Relaxed structures: Ia-3 Lu2O3(110) on F-43m InP(110)

2 cells of Lu2O3(110) on 6 of InP(110), with [001] along [1-1-1]; the film is strained by −0.4% and −0.4% in the plane and +0.5% along its normal. The learned potential PET-MAD placed the film on the substrate, for up to three pairs of terminations. DFT then relaxed up to 6 Å on each side of the interface, with the rest of the substrate held and the rest of the film rigid, and the same atoms of each slab alone.

The strained slab of Ia-3 Lu2O3(110) alone (80 Lu and 120 O atoms), relaxed in r2SCAN+rVV10:
200
Lattice="8.3241 5.886 0 -8.3241 11.772 0 0 0 30.24" pbc="T T F"
O 0.786 2.333 6.77
O 3.556 3.738 6.836
O -0.592 5.531 6.757
Lu 3.568 5.86 6.82
Lu -4.756 8.803 6.82
O 0.786 11.162 6.77
O 3.555 12.567 6.836
O -0.592 14.36 6.757
Lu -2.628 6.268 7.022
O 3.194 7.956 6.959
Lu 1.518 9.238 7.036
O -5.131 10.899 6.958
Lu -6.806 12.181 7.036
Lu -2.628 15.098 7.022
O -2.98 4.229 7.149
O 5.556 5.571 7.1
O -2.769 8.514 7.1
O -2.98 13.058 7.149
Lu -0.966 3.448 7.206
Lu -0.966 12.277 7.206
Lu 2.135 3.312 8.339
O 0.273 8.267 8.342
Lu 2.135 12.141 8.339
O 0.273 17.096 8.342
O 2.342 5.575 8.474
O -5.982 8.518 8.474
O 6.314 7.997 8.628
Lu 4.38 8.971 8.589
O -2.01 10.94 8.628
Lu -3.944 11.914 8.589
Lu 0.199 6.095 8.66
O 2.409 10.014 8.742
O -5.915 12.957 8.742
Lu 0.199 14.924 8.66
Lu 6.567 5.902 8.95
Lu -1.757 8.845 8.95
O 0.087 3.94 8.994
O -1.916 6.594 8.988
O 0.086 12.769 8.994
O -1.916 15.423 8.989
O 3.089 3.602 10.323
Lu 1.379 8.809 10.291
O 5.362 10.018 10.337
Lu -6.945 11.752 10.291
O 3.089 12.431 10.323
O -2.962 12.961 10.337
O 3.438 7.976 10.418
O -4.886 10.919 10.418
Lu -1.148 2.944 10.511
Lu 3.023 5.86 10.522
Lu -5.301 8.803 10.522
Lu -1.148 11.773 10.511
O 5.153 5.562 10.598
O -3.171 8.505 10.598
O -0.576 0.827 10.681
O 0.939 6.725 10.664
O -0.576 9.656 10.681
O 0.939 15.554 10.664
Lu -3.098 6.243 10.753
Lu -3.098 15.072 10.753
O 0.18 3.778 11.994
O 0.18 12.607 11.994
Lu 4.2 9.185 12.071
O 2.022 9.768 12.082
Lu -4.124 12.128 12.071
O -6.302 12.711 12.082
O -1.587 6.825 12.236
O -1.587 15.654 12.236
Lu 2.26 3.121 12.316
Lu 6.423 6.064 12.317
Lu -1.901 9.007 12.317
Lu 2.26 11.95 12.316
O 6.106 8.249 12.4
O -2.218 11.192 12.4
O 2.498 5.301 12.551
Lu 0.318 5.884 12.561
O -5.826 8.244 12.551
O 4.34 11.291 12.638
O -3.984 14.234 12.638
Lu 0.318 14.713 12.561
Lu -0.726 2.932 13.889
Lu -0.727 11.761 13.889
O 5.114 5.423 13.97
O 7.695 6.558 14.046
O -3.21 8.366 13.97
O 3.591 8.357 13.982
O -0.629 9.501 14.046
O -4.733 11.3 13.982
Lu -2.671 6.254 14.136
Lu 1.506 9.207 14.136
Lu -6.818 12.15 14.136
Lu -2.671 15.083 14.136
O 1.072 7.099 14.224
O 1.072 15.928 14.224
O 1.403 2.634 14.289
O -0.857 5.039 14.301
O 1.403 11.463 14.289
O -0.856 13.868 14.301
Lu 3.166 6.248 14.38
Lu -5.158 9.191 14.38
O 4.416 11.19 15.632
O -3.908 14.133 15.632
O -1.85 2.623 15.717
Lu 6.297 6.256 15.706
Lu -2.027 9.199 15.706
O -1.85 11.452 15.717
O 2.127 5.036 15.872
O 2.127 13.865 15.872
Lu 0.177 6.065 15.953
O -1.772 7.093 16.036
Lu 4.341 9.007 15.954
Lu -3.983 11.95 15.954
Lu 0.177 14.894 15.953
O -1.772 15.922 16.036
Lu 2.383 2.93 16.2
O 2.209 9.504 16.19
Lu 2.383 11.759 16.2
O -6.115 12.447 16.19
O 4.266 6.823 16.276
O -4.058 9.766 16.276
Lu -2.81 5.88 17.526
Lu -2.81 14.709 17.526
O 7.281 6.551 17.618
O 1.215 7.087 17.606
O -1.043 9.494 17.618
O 1.215 15.916 17.606
O -0.714 5.028 17.683
O -0.714 13.857 17.683
Lu -1.148 2.921 17.771
Lu 3.026 5.874 17.772
Lu -5.298 8.817 17.772
Lu -1.148 11.75 17.771
O 0.987 2.626 17.862
O 3.567 3.76 17.938
O 5.087 9.659 17.926
O 0.987 11.455 17.862
O -3.237 12.602 17.926
O 3.567 12.589 17.938
Lu 1.085 9.195 18.018
Lu -7.239 12.138 18.018
O 4.337 6.731 19.263
O -3.987 9.674 19.263
Lu 0.024 6.246 19.372
O -2.156 6.811 19.37
Lu 0.024 15.075 19.372
O -2.156 15.64 19.37
O 2.576 9.776 19.533
O -5.748 12.72 19.533
Lu 2.24 3.117 19.606
Lu 6.43 6.067 19.59
Lu -1.894 9.01 19.59
Lu 2.241 11.946 19.606
O 1.931 5.3 19.674
O 1.931 14.129 19.674
Lu 4.489 8.818 19.824
Lu -3.835 11.761 19.824
O -1.641 2.367 19.87
O -1.641 11.196 19.87
O 0.194 8.363 19.952
O 0.194 17.192 19.952
Lu 3.394 5.845 21.204
Lu -4.93 8.788 21.204
O 0.942 2.492 21.321
O 3.517 3.626 21.302
O -0.598 5.384 21.278
O 0.941 11.321 21.321
O 3.517 12.455 21.302
O -0.598 14.213 21.278
O 5.57 5.562 21.547
Lu -2.689 6.236 21.469
O -2.754 8.505 21.547
Lu -2.689 15.065 21.469
O 3.299 7.988 21.599
Lu 1.486 9.224 21.555
O 5.236 9.979 21.58
O -5.025 10.931 21.599
Lu -6.838 12.167 21.555
O -3.088 12.922 21.58
Lu -1.02 3.234 21.89
Lu -1.02 12.063 21.89
O 0.204 8.257 22.944
O 0.204 17.086 22.944
Lu 2.058 3.358 22.98
O 2.275 5.562 22.972
Lu 2.058 12.187 22.98
O 2.275 14.391 22.972
Lu 4.297 8.963 23.123
Lu -4.027 11.906 23.123
Lu 0.151 6.019 23.161
Lu 0.151 14.849 23.161
Lu 6.579 5.781 23.34
O 6.12 7.87 23.332
Lu -1.745 8.724 23.34
O 2.639 10.185 23.347
O -2.204 10.813 23.332
O -5.685 13.128 23.347
O -1.999 6.611 23.48
O -1.999 15.44 23.48
O 0.119 3.933 23.565
O 0.12 12.762 23.565

The interface (66 In, 80 Lu, 120 O and 66 P atoms), relaxed in r2SCAN+rVV10:
332
Lattice="8.3241 5.886 0 -8.3241 11.772 0 0 0 53.76" pbc="T T F"
P -2.083 4.235 6.792
P 2.079 4.235 6.792
P -6.245 10.121 6.792
P -2.083 10.121 6.792
P 2.079 10.121 6.792
P -2.083 16.007 6.792
In -0.003 5.468 7.452
In 4.159 5.468 7.452
In -4.165 11.354 7.452
In -0.003 11.354 7.452
In 4.16 11.354 7.452
In -0.003 17.24 7.452
In 2.084 2.93 9.012
In -2.079 8.816 9.012
In 2.084 8.816 9.012
In 6.246 8.816 9.012
In -2.079 14.702 9.012
In 2.084 14.702 9.012
P 0.002 1.466 9.112
P -4.16 7.352 9.112
P 0.002 7.352 9.112
P 4.164 7.352 9.112
P -4.16 13.238 9.112
P 0.002 13.238 9.112
P -2.08 4.383 11.146
P 2.082 4.383 11.146
P -6.242 10.269 11.146
P -2.08 10.269 11.146
P 2.082 10.269 11.146
P -2.08 16.155 11.146
In 0.002 5.865 11.206
In 4.164 5.865 11.206
In -4.16 11.752 11.206
In 0.002 11.752 11.206
In 4.164 11.752 11.206
In 0.002 17.638 11.206
P 0 1.472 13.252
In -2.081 2.943 13.252
In 2.081 2.943 13.252
P -4.162 7.358 13.252
P 0 7.358 13.252
P 4.162 7.358 13.252
In -6.243 8.829 13.252
In -2.081 8.829 13.252
In 2.081 8.829 13.252
P -4.162 13.244 13.252
P 0 13.244 13.252
In -2.081 14.715 13.252
In 0 0 15.333
P -2.081 4.415 15.333
P 2.081 4.415 15.333
P 6.243 4.414 15.333
In -4.162 5.886 15.333
In 0 5.886 15.333
In 4.162 5.886 15.333
P -6.243 10.301 15.333
P -2.081 10.301 15.333
P 2.081 10.301 15.333
In -4.162 11.772 15.333
In 0 11.772 15.333
P 0 1.472 17.414
In -2.081 2.943 17.414
In 2.081 2.943 17.414
P -4.162 7.358 17.414
P 0 7.358 17.414
P 4.162 7.358 17.414
In -6.243 8.829 17.414
In -2.081 8.829 17.414
In 2.081 8.829 17.414
P -4.162 13.244 17.414
P 0 13.244 17.414
In -2.081 14.715 17.414
In 0 0 19.495
P -2.081 4.415 19.495
P 2.081 4.415 19.495
P 6.243 4.414 19.495
In -4.162 5.886 19.495
In 0 5.886 19.495
In 4.162 5.886 19.495
P -6.243 10.301 19.495
P -2.081 10.301 19.495
P 2.081 10.301 19.495
In -4.162 11.772 19.495
In 0 11.772 19.495
P 0 1.472 21.576
In -2.081 2.943 21.576
In 2.081 2.943 21.576
P -4.162 7.358 21.576
P 0 7.358 21.576
P 4.162 7.358 21.576
In -6.243 8.829 21.576
In -2.081 8.829 21.576
In 2.081 8.829 21.576
P -4.162 13.244 21.576
P 0 13.244 21.576
In -2.081 14.715 21.576
P -2.136 4.435 23.647
P 6.247 4.437 23.608
P 2.084 4.479 23.598
In -0.037 5.896 23.643
In -8.263 11.684 23.559
In -4.145 11.683 23.554
In 4.168 5.931 23.69
P -6.204 10.182 23.75
P -2.049 10.251 23.687
P 2.076 10.299 23.675
In 0.009 11.791 23.708
In -4.195 5.953 23.768
P -0.011 1.605 25.442
P -4.09 13.359 25.499
In 2.108 2.957 25.614
In 6.123 8.796 25.696
In -1.976 14.774 25.704
P -0.018 7.339 25.778
In -2.154 8.778 25.804
In 2.059 8.885 25.808
P 4.061 7.303 25.851
P 0.033 13.227 25.855
P -4.121 7.188 26.048
In -6.147 8.743 25.966
In -4.157 11.54 27.131
In 0.04 17.524 27.18
In -0.048 5.315 27.275
P -1.98 16.236 27.734
In 4.015 5.527 27.757
P 2.017 4.026 27.901
P -2.191 10.189 27.93
In -0.089 11.636 27.883
P -1.966 3.876 28.001
P 2.088 10.177 27.98
P -6.257 10.414 27.975
In -3.859 5.512 28.277
O 3.84 6.081 29.861
O -2.697 6.324 29.931
O 0.166 12.525 29.853
Lu 4.088 8.221 30.216
O -2.475 15.032 30.238
O -4.603 8.847 30.264
Lu -4.444 10.986 30.299
Lu -2.484 8.447 30.417
O -4.776 13.096 30.438
Lu 1.73 2.484 30.454
O 0.021 3.671 30.52
Lu 5.981 5.374 30.469
O 3.723 10.305 30.521
Lu 1.767 11.243 30.526
Lu -0.512 14.494 30.607
Lu -0.628 5.639 30.692
O -0.455 7.793 30.719
O -0.321 16.659 30.693
O 5.923 7.575 30.808
O -2.509 10.585 30.894
Lu -3.616 14.348 31.81
O 0.721 1.451 32.006
O 2.661 3.489 32.022
Lu -3.631 5.658 31.954
O 2.99 7.852 31.96
O 0.663 10.297 31.985
Lu -1.077 2.689 32.12
Lu 3.051 5.63 32.102
O -5.404 10.77 32.116
O 2.598 12.297 32.134
Lu -5.304 8.543 32.214
Lu -1.178 11.459 32.212
O -1.691 4.847 32.33
O 5.079 4.81 32.317
O 0.919 5.936 32.277
O -1.595 13.541 32.269
O 0.891 14.737 32.295
O -3.189 7.734 32.363
Lu 0.785 8.127 32.385
Lu -7.526 11.092 32.438
O 5.896 7.726 33.696
O -2.425 10.668 33.721
Lu 1.889 2.289 33.754
O 4.036 10.538 33.767
Lu 1.857 11.089 33.808
O -4.265 13.478 33.76
O -0.665 7.594 33.929
O -0.694 16.408 33.933
Lu -0.337 5.421 34.016
Lu 3.827 8.351 33.992
Lu -4.524 11.306 34.037
Lu -0.363 14.239 33.999
O -0.027 3.257 34.064
O -0.039 12.056 34.092
Lu 5.734 5.61 34.236
O 3.534 6.17 34.187
Lu -2.575 8.551 34.262
O 1.731 8.991 34.292
O -4.736 9.134 34.271
O -6.602 11.98 34.339
Lu -1.524 2.664 35.571
Lu -1.524 11.493 35.571
O 2.472 3.125 35.662
O -1.629 4.924 35.727
O 0.956 6.056 35.651
O 2.472 11.954 35.662
O -1.629 13.753 35.727
O 0.956 14.885 35.651
Lu 0.415 8.168 35.817
Lu 4.564 11.104 35.816
Lu -3.76 14.047 35.816
Lu 0.415 16.997 35.817
O 4.997 4.385 35.906
O -3.327 7.328 35.906
O 6.927 6.44 35.983
O 4.671 8.849 35.971
O -1.397 9.383 35.983
O -3.653 11.792 35.971
Lu 2.9 5.231 36.062
Lu -5.424 8.174 36.062
O 1.652 9.126 37.312
O -6.672 12.069 37.312
O -0.41 2.98 37.401
Lu -0.233 5.229 37.389
O -0.41 11.809 37.401
Lu -0.233 14.058 37.389
Lu 1.726 2.477 37.634
Lu 5.889 5.421 37.635
O 3.936 6.445 37.554
Lu -2.435 8.364 37.635
O -4.388 9.388 37.554
Lu 1.726 11.306 37.634
O -0.481 7.337 37.718
O -0.481 16.166 37.718
Lu 3.685 8.555 37.879
O 3.861 10.804 37.869
Lu -4.639 11.498 37.879
O -4.463 13.747 37.869
O 1.798 4.658 37.957
O 1.798 13.487 37.957
Lu 0.553 8.554 39.207
Lu -7.771 11.497 39.207
O 4.848 4.401 39.288
O -1.218 4.931 39.3
O -3.476 7.344 39.288
O -1.217 13.76 39.3
O 6.778 6.456 39.365
O -1.546 9.399 39.365
Lu -1.111 2.681 39.455
Lu 3.037 5.613 39.454
Lu -5.288 8.556 39.454
O 5.081 8.86 39.543
Lu -1.111 11.51 39.455
O -3.243 11.803 39.543
O 0.982 1.831 39.608
O 2.496 7.729 39.619
O -5.828 10.672 39.619
O 0.982 10.661 39.608
Lu -3.348 5.232 39.698
Lu -3.348 14.061 39.698
O 1.728 4.763 40.951
Lu 6.028 5.238 41.024
O -0.113 7.598 41.035
Lu -2.296 8.181 41.024
O 1.728 13.592 40.951
O -0.113 16.427 41.035
O 3.488 10.542 41.19
O -4.836 13.485 41.19
Lu -0.355 5.421 41.272
Lu 3.808 8.361 41.271
Lu -4.516 11.304 41.271
Lu -0.355 14.25 41.272
O 4.128 6.181 41.354
O -4.196 9.124 41.354
Lu 1.587 2.658 41.519
O -0.597 3.245 41.509
Lu 1.587 11.487 41.519
O -0.597 12.074 41.509
O -2.439 6.078 41.594
O -2.439 14.907 41.594
Lu 2.616 5.596 42.867
O 6.638 6.086 42.936
Lu -5.708 8.539 42.867
O -1.686 9.029 42.936
O 5.141 9.02 42.923
O -3.183 11.963 42.923
O 2.536 7.868 43.013
O -5.788 10.811 43.013
Lu 0.403 8.158 43.088
Lu 4.572 11.134 43.111
Lu -3.752 14.077 43.111
Lu 0.403 16.987 43.088
O 0.833 1.447 43.19
O 0.833 10.276 43.19
Lu -1.233 2.29 43.326
O 2.751 3.488 43.277
O 0.469 5.888 43.298
Lu -1.233 11.119 43.326
O 2.751 12.317 43.277
O 0.469 14.717 43.298
O 3.785 5.94 44.647
O -2.512 6.232 44.631
O -4.54 8.883 44.647
O -2.512 15.061 44.631
Lu 3.944 8.205 44.682
Lu -4.38 11.148 44.682
O -0.202 3.487 44.899
O -0.202 12.316 44.899
Lu 5.916 5.452 44.981
Lu -2.408 8.395 44.981
O 3.714 10.299 45.004
O -4.61 13.242 45.004
Lu 1.77 2.436 45.073
Lu 1.77 11.265 45.073
O -0.247 7.9 45.159
O -0.247 16.729 45.159
Lu -0.46 5.61 45.323
O 5.976 7.631 45.285
O -2.348 10.574 45.285
Lu -0.46 14.439 45.323
O 2.744 3.583 46.517
Lu -3.56 5.751 46.458
O 2.744 12.412 46.517
Lu -3.56 14.58 46.458
Lu -1.109 2.701 46.625
Lu 3.094 5.641 46.645
O 2.97 7.9 46.561
Lu -5.231 8.584 46.645
O -5.354 10.843 46.561
Lu -1.109 11.53 46.625
O 0.581 1.451 46.749
O 0.581 10.28 46.749
O 0.951 6.047 46.84
Lu 0.966 8.177 46.842
Lu -7.358 11.12 46.842
O 0.951 14.876 46.84
O -1.815 4.632 46.916
O 5.155 4.895 46.904
O -3.169 7.838 46.904
O -1.815 13.461 46.916

The strained slab of Ia-3 Lu2O3(110) alone (80 Lu and 120 O atoms), relaxed in r2SCAN+rVV10:
200
Lattice="8.3241 5.886 0 -8.3241 11.772 0 0 0 30.24" pbc="T T F"
O 3.743 5.969 6.829
O -2.506 6.232 6.757
O -4.582 8.912 6.829
O -2.506 15.061 6.757
O 0.034 3.653 6.989
Lu 3.984 8.066 6.968
O 3.516 10.156 7.032
Lu -4.34 11.009 6.968
O 0.033 12.482 6.989
O -4.808 13.099 7.031
Lu 5.864 5.358 7.15
Lu -2.461 8.301 7.15
Lu 1.696 2.438 7.188
Lu 1.696 11.267 7.188
Lu -0.566 5.646 7.338
O -0.364 7.843 7.343
Lu -0.566 14.475 7.338
O -0.364 16.672 7.343
O 5.914 7.595 7.384
O -2.41 10.538 7.384
Lu -3.633 5.534 8.434
Lu -3.633 14.363 8.434
O 0.695 1.447 8.676
O 2.63 3.444 8.72
O 2.965 7.829 8.735
O 0.695 10.276 8.676
O -5.359 10.772 8.735
O 2.63 12.273 8.72
Lu -1.115 2.681 8.752
Lu 3.025 5.585 8.826
Lu -5.299 8.528 8.826
Lu -1.115 11.51 8.751
O 5.098 4.735 9.009
O -1.669 4.778 8.968
O 0.907 5.924 8.972
O -3.226 7.678 9.009
O -1.669 13.607 8.968
O 0.907 14.753 8.972
Lu 0.794 8.129 9.079
Lu -7.53 11.072 9.079
O 5.905 7.714 10.322
O -2.419 10.657 10.322
Lu 1.88 2.26 10.441
O 4.05 10.523 10.398
Lu 1.88 11.089 10.441
O -4.274 13.466 10.398
O -0.678 7.581 10.587
O -0.679 16.41 10.587
O -0.033 3.237 10.718
Lu -0.362 5.403 10.664
Lu 3.823 8.349 10.677
Lu -4.501 11.292 10.677
O -0.033 12.066 10.718
Lu -0.362 14.232 10.664
Lu 5.744 5.598 10.899
O 3.576 6.167 10.895
Lu -2.58 8.542 10.899
O -4.748 9.11 10.895
O 1.731 9.005 10.982
O -6.593 11.948 10.982
Lu -1.52 2.652 12.221
Lu -1.52 11.481 12.221
O 2.476 3.113 12.312
O 0.96 6.045 12.301
O 2.476 11.942 12.312
O 0.96 14.874 12.301
O -1.625 4.912 12.377
O -1.625 13.741 12.377
Lu 0.419 8.157 12.467
Lu 4.568 11.092 12.466
Lu -3.756 14.035 12.466
Lu 0.419 16.986 12.467
O 5.002 4.374 12.557
O 6.931 6.429 12.633
O -3.322 7.317 12.557
O 4.675 8.838 12.621
O -1.393 9.372 12.633
O -3.649 11.781 12.621
Lu 2.904 5.22 12.712
Lu -5.42 8.163 12.712
Lu -0.229 5.217 14.04
O 1.656 9.115 13.963
O -6.668 12.058 13.963
Lu -0.229 14.046 14.04
O -0.406 2.969 14.051
O -0.406 11.798 14.051
O 3.94 6.433 14.205
O -4.384 9.376 14.205
Lu 1.731 2.466 14.284
Lu 5.893 5.41 14.286
Lu -2.431 8.353 14.286
Lu 1.731 11.295 14.284
O -0.477 7.326 14.368
O -0.477 16.155 14.368
Lu 3.689 8.544 14.529
O 3.865 10.793 14.519
Lu -4.635 11.487 14.529
O -4.459 13.736 14.519
O 1.803 4.647 14.607
O 1.803 13.476 14.607
O 4.853 4.39 15.938
O -3.471 7.333 15.938
Lu 0.557 8.542 15.858
Lu -7.767 11.485 15.858
O -1.213 4.919 15.95
O 6.783 6.445 16.015
O -1.541 9.388 16.015
O -1.213 13.748 15.95
Lu -1.107 2.669 16.105
Lu 3.041 5.602 16.104
Lu -5.283 8.545 16.104
Lu -1.107 11.499 16.105
O 5.085 8.849 16.193
O -3.239 11.792 16.193
O 0.986 1.82 16.258
Lu -3.343 5.221 16.348
O 2.5 7.718 16.27
O 0.986 10.649 16.258
O -5.824 10.661 16.27
Lu -3.343 14.05 16.348
O 1.733 4.752 17.601
O 1.733 13.581 17.601
Lu 6.032 5.227 17.674
O -0.109 7.586 17.685
Lu -2.292 8.17 17.674
O -0.109 16.415 17.685
O 3.492 10.531 17.84
O -4.832 13.474 17.84
Lu -0.351 5.409 17.922
Lu 3.812 8.35 17.922
Lu -4.512 11.293 17.922
Lu -0.351 14.238 17.922
O 4.132 6.17 18.004
O -4.192 9.113 18.004
Lu 1.591 2.646 18.169
O -0.592 3.233 18.159
O -2.434 6.066 18.244
Lu 1.591 11.475 18.169
O -0.592 12.062 18.159
O -2.435 14.895 18.244
Lu 2.62 5.585 19.517
Lu -5.704 8.528 19.517
O 6.643 6.074 19.586
O -1.681 9.017 19.586
O 5.145 9.008 19.574
O -3.179 11.951 19.574
O 2.541 7.856 19.663
Lu 0.407 8.146 19.738
O -5.783 10.799 19.663
Lu 0.407 16.975 19.738
O 0.837 1.435 19.84
O 0.837 10.264 19.84
Lu 4.576 11.123 19.762
Lu -3.748 14.066 19.762
O 2.755 3.476 19.928
O 0.473 5.877 19.948
O 2.755 12.305 19.928
O 0.473 14.706 19.948
Lu -1.229 2.278 19.977
Lu -1.229 11.108 19.977
O 3.789 5.929 21.297
O -2.508 6.22 21.281
Lu 3.948 8.193 21.332
O -4.535 8.872 21.297
Lu -4.376 11.136 21.332
O -2.508 15.049 21.281
O -0.198 3.475 21.549
O -0.198 12.304 21.549
Lu 5.92 5.441 21.632
Lu -2.404 8.384 21.632
Lu 1.774 2.424 21.723
O 3.719 10.287 21.654
Lu 1.774 11.253 21.723
O -4.605 13.23 21.654
O -0.243 7.889 21.809
O -0.243 16.718 21.809
O 5.981 7.619 21.935
O -2.343 10.562 21.935
Lu -0.456 5.599 21.973
Lu -0.456 14.428 21.973
Lu -3.556 5.74 23.108
Lu -3.556 14.569 23.108
O 2.748 3.572 23.167
O 2.974 7.889 23.211
O -5.35 10.832 23.211
O 2.748 12.401 23.167
Lu -1.105 2.69 23.275
Lu 3.098 5.63 23.296
Lu -5.226 8.573 23.296
Lu -1.105 11.519 23.275
O 0.585 1.439 23.4
O 0.585 10.268 23.4
O 0.955 6.035 23.49
Lu 0.97 8.165 23.492
Lu -7.354 11.108 23.492
O 0.956 14.864 23.49
O -1.811 4.62 23.566
O 5.16 4.884 23.554
O -3.164 7.827 23.554
O -1.811 13.449 23.566
